Relaxed structures: Fm-3m NaCl(100) on Pa-3 ZnSe2(100)

5 cells of NaCl(100) on 2 of ZnSe2(100), with [031] along [011]; the film is strained by +1.2% and +1.2% in the plane and −0.2% along its normal. The learned potential PET-MAD placed the film on the substrate, for up to three pairs of terminations. DFT then relaxed up to 6 Å on each side of the interface, with the rest of the substrate held and the rest of the film rigid, and the same atoms of each slab alone.

The interface (35 Cl, 35 Na, 64 Se and 32 Zn atoms), relaxed in r2SCAN+rVV10:
166
Lattice="6.2798 6.2798 0 -6.2798 6.2798 0 0 0 57.6" pbc="T T F"
Se -0.696 0.822 7.222
Se -2.44 3.956 7.219
Se 3.84 3.956 7.219
Se -0.696 7.102 7.222
Zn -0.212 3.19 8.189
Zn -2.92 6.321 8.184
Zn 3.36 6.321 8.184
Zn -0.212 9.47 8.189
Se 2.442 2.524 8.508
Se -5.579 5.669 8.51
Se 0.701 5.669 8.51
Se 2.442 8.804 8.508
Se -0.703 2.444 10.499
Se -2.431 5.583 10.499
Se 3.848 5.583 10.499
Se -0.703 8.723 10.499
Zn 3.076 3.109 11.016
Zn -6.205 6.249 11.018
Zn 0.075 6.249 11.018
Zn 3.076 9.389 11.016
Se 0.694 3.829 11.802
Se -3.827 6.971 11.8
Se 2.453 6.971 11.8
Se 0.694 10.109 11.802
Se -0.683 0.683 13.555
Se -2.457 3.823 13.555
Se 3.823 3.823 13.555
Se -0.683 6.963 13.555
Zn 0 3.14 14.239
Zn -3.14 6.28 14.239
Zn 3.14 6.28 14.239
Zn 0 9.42 14.239
Se 2.457 2.457 14.922
Se -5.597 5.597 14.922
Se 0.683 5.597 14.922
Se 2.457 8.736 14.922
Se -0.683 2.457 16.695
Se -2.457 5.596 16.695
Se 3.823 5.596 16.695
Se -0.683 8.737 16.695
Zn 0 0 17.379
Zn -3.14 3.14 17.379
Zn 3.14 3.14 17.379
Zn 0 6.28 17.379
Se 0.683 3.823 18.062
Se -3.823 6.963 18.062
Se 2.457 6.963 18.062
Se 0.683 10.103 18.062
Se -0.683 0.683 19.835
Se -2.457 3.823 19.835
Se 3.823 3.823 19.835
Se -0.683 6.963 19.835
Zn 0 3.14 20.519
Zn -3.14 6.28 20.519
Zn 3.14 6.28 20.519
Zn 0 9.42 20.519
Se 2.457 2.457 21.202
Se -5.597 5.597 21.202
Se 0.683 5.597 21.202
Se 2.457 8.736 21.202
Se -0.683 2.457 22.975
Se -2.457 5.596 22.975
Se 3.823 5.596 22.975
Se -0.683 8.737 22.975
Zn 0 0 23.659
Zn -3.14 3.14 23.659
Zn 3.14 3.14 23.659
Zn 0 6.28 23.659
Se 0.683 3.823 24.342
Se -3.823 6.963 24.342
Se 2.457 6.963 24.342
Se 0.683 10.103 24.342
Se -0.692 0.696 26.125
Se -2.44 3.828 26.115
Se 3.824 3.843 26.109
Se -0.696 6.973 26.099
Zn -0.077 3.098 26.931
Zn -3.074 6.245 26.855
Zn 3.219 6.257 26.925
Zn -0.073 9.402 26.852
Se 2.426 2.438 27.4
Se -5.562 5.593 27.428
Se 0.71 5.589 27.403
Se 2.418 8.743 27.421
Se -2.442 5.597 29.385
Se 3.849 5.709 29.415
Se -0.738 8.81 29.35
Se -0.662 2.49 29.456
Zn 2.958 3.156 29.711
Zn 0.211 6.345 29.702
Zn 2.812 9.516 29.741
Zn -5.999 6.34 29.759
Se 0.768 3.984 30.636
Se -3.744 7.066 30.73
Se 2.411 7.146 30.669
Se 0.57 10.231 30.758
Cl 0.109 7.454 33.585
Cl -1.219 3.708 33.705
Na -2.417 6.254 33.709
Cl -3.64 8.8 33.72
Na -1.08 9.997 33.735
Na 0.118 1.249 33.821
Cl -4.872 5.005 33.768
Na 1.357 4.966 33.752
Cl 3.966 6.185 33.753
Na 2.637 8.681 33.778
Cl 0.128 1.221 36.532
Na -1.158 3.724 36.481
Na -4.893 4.976 36.512
Cl 1.365 4.978 36.496
Cl -2.387 6.242 36.492
Na 3.903 6.21 36.498
Na 0.113 7.475 36.465
Cl 2.618 8.72 36.509
Na -3.637 8.755 36.495
Cl -1.116 9.979 36.502
Na 0.121 1.204 39.275
Cl -1.135 3.716 39.275
Cl -4.903 4.972 39.275
Na 1.377 4.972 39.275
Na -2.391 6.228 39.275
Cl 3.889 6.228 39.275
Cl 0.121 7.484 39.275
Cl -3.647 8.74 39.275
Na 2.633 8.74 39.275
Na -1.135 9.996 39.275
Cl 0.121 1.204 42.044
Na -1.135 3.716 42.044
Na -4.903 4.972 42.044
Cl 1.377 4.972 42.044
Cl -2.391 6.228 42.044
Na 3.889 6.228 42.044
Na 0.121 7.484 42.044
Na -3.647 8.74 42.044
Cl 2.633 8.74 42.044
Cl -1.135 9.996 42.044
Na 0.121 1.204 44.813
Cl -1.135 3.716 44.813
Cl -4.903 4.972 44.813
Na 1.377 4.972 44.813
Na -2.391 6.228 44.813
Cl 3.889 6.228 44.813
Cl 0.121 7.484 44.813
Cl -3.647 8.74 44.813
Na 2.633 8.74 44.813
Na -1.135 9.996 44.813
Cl 0.122 1.205 47.57
Na -1.124 3.723 47.601
Na -4.892 4.979 47.601
Cl 1.378 4.973 47.57
Cl -2.39 6.229 47.57
Na 3.9 6.235 47.601
Na 0.132 7.491 47.601
Na -3.636 8.747 47.601
Cl 2.634 8.741 47.57
Cl -1.134 9.997 47.57
Na 0.123 1.206 50.299
Na 1.379 4.974 50.299
Na -2.388 6.23 50.299
Na 2.635 8.742 50.299
Na -1.133 9.998 50.299
Cl -1.133 3.716 50.402
Cl -4.901 4.972 50.402
Cl 3.891 6.228 50.402
Cl 0.123 7.484 50.402
Cl -3.645 8.74 50.402

The strained slab of Fm-3m NaCl(100) alone (35 Cl and 35 Na atoms), relaxed in r2SCAN+rVV10:
70
Lattice="6.2798 6.2798 0 -6.2798 6.2798 0 0 0 30.24" pbc="T T F"
Cl -1.14 3.713 6.762
Cl -4.91 4.973 6.77
Cl 3.886 6.226 6.765
Cl 0.114 7.48 6.766
Cl -3.652 8.738 6.766
Na 0.121 1.198 6.872
Na 1.366 4.969 6.867
Na -2.397 6.228 6.871
Na 2.633 8.741 6.865
Na -1.143 10 6.872
Cl 0.117 1.201 9.593
Na -1.141 3.712 9.551
Na -4.912 4.97 9.56
Cl 1.372 4.968 9.589
Cl -2.399 6.227 9.592
Na 3.884 6.228 9.554
Na 0.117 7.48 9.554
Na -3.648 8.734 9.552
Cl 2.628 8.738 9.592
Cl -1.14 9.994 9.595
Na 0.12 1.202 12.351
Cl -1.137 3.714 12.351
Cl -4.904 4.97 12.351
Na 1.375 4.97 12.351
Na -2.393 6.226 12.351
Cl 3.887 6.226 12.351
Cl 0.12 7.482 12.351
Cl -3.648 8.738 12.351
Na 2.631 8.738 12.351
Na -1.137 9.994 12.351
Cl 0.12 1.202 15.12
Na -1.137 3.714 15.12
Na -4.904 4.97 15.12
Cl 1.375 4.97 15.12
Cl -2.393 6.226 15.12
Na 3.887 6.226 15.12
Na 0.12 7.482 15.12
Na -3.648 8.738 15.12
Cl 2.631 8.738 15.12
Cl -1.137 9.994 15.12
Na 0.12 1.202 17.889
Cl -1.137 3.714 17.889
Cl -4.904 4.97 17.889
Na 1.375 4.97 17.889
Na -2.393 6.226 17.889
Cl 3.887 6.226 17.889
Cl 0.12 7.482 17.889
Cl -3.648 8.738 17.889
Na 2.631 8.738 17.889
Na -1.137 9.994 17.889
Cl 0.12 1.203 20.646
Cl 1.376 4.971 20.646
Cl -2.392 6.227 20.646
Cl 2.632 8.739 20.646
Cl -1.136 9.995 20.646
Na -1.125 3.721 20.677
Na -4.894 4.977 20.677
Na 3.898 6.233 20.677
Na 0.13 7.489 20.677
Na -3.638 8.745 20.677
Na 0.122 1.204 23.375
Na 1.378 4.972 23.375
Na -2.39 6.228 23.375
Na 2.634 8.74 23.375
Na -1.134 9.996 23.375
Cl -1.135 3.714 23.478
Cl -4.903 4.97 23.478
Cl 3.889 6.226 23.478
Cl 0.121 7.482 23.478
Cl -3.647 8.738 23.478
